Relaxed crystal structures

TbAuSi (P63mc), relaxed in r2SCAN:
{"group": "P6_3mc", "cell": {"a": 4.264, "c": 7.877}, "sites": [["Tb", "2a", 0, 0, 0], ["Au", "2b", "1/3", "2/3", 0.2405], ["Si", "2b", "1/3", "2/3", 0.7629]]}

ScAuSi (P63mc), relaxed in r2SCAN:
{"group": "P6_3mc", "cell": {"a": 4.25, "c": 6.814}, "sites": [["Sc", "2a", 0, 0, 0], ["Au", "2b", "1/3", "2/3", 0.1996], ["Si", "2b", "1/3", "2/3", 0.7951]]}

HfAuGa (P63mc), relaxed in r2SCAN:
{"group": "P6_3mc", "cell": {"a": 4.355, "c": 6.632}, "sites": [["Hf", "2a", 0, 0, 0], ["Au", "2b", "1/3", "2/3", 0.1832], ["Ga", "2b", "1/3", "2/3", 0.7765]]}

HfAuAl (P63mc), relaxed in r2SCAN:
{"group": "P6_3mc", "cell": {"a": 4.381, "c": 6.603}, "sites": [["Hf", "2a", 0, 0, 0], ["Au", "2b", "1/3", "2/3", 0.182], ["Al", "2b", "1/3", "2/3", 0.769]]}

Pt2Au (P63mc), relaxed in r2SCAN:
{"group": "P6_3mc", "cell": {"a": 2.794, "c": 14.189}, "sites": [["Pt", "2a", 0, 0, 0], ["Au", "2b", "1/3", "2/3", 0.1691], ["Pt", "2b", "1/3", "2/3", 0.8366]]}

HfAuBe (P63/mmc), relaxed in r2SCAN:
{"group": "P6_3/mmc", "cell": {"a": 4.135, "c": 6.469}, "sites": [["Hf", "2a", 0, 0, 0], ["Au", "2c", "1/3", "2/3", 0.25], ["Be", "2d", "1/3", "2/3", 0.75]]}

HfAuAl (Pnma), relaxed in r2SCAN:
{"group": "Pnma", "cell": {"a": 6.543, "b": 4.315, "c": 7.605}, "sites": [["Hf", "4c", 0.0077, 0.25, 0.7111], ["Au", "4c", 0.7797, 0.25, 0.0892], ["Al", "4c", 0.1956, 0.25, 0.0834]]}

HfAuAl (P-6m2), relaxed in r2SCAN:
{"group": "P-6m2", "cell": {"a": 4.33, "c": 6.71}, "sites": [["Hf", "1a", 0, 0, 0], ["Hf", "1b", 0, 0, 0.5], ["Au", "2h", "1/3", "2/3", 0.2164], ["Al", "2i", "2/3", "1/3", 0.2795]]}
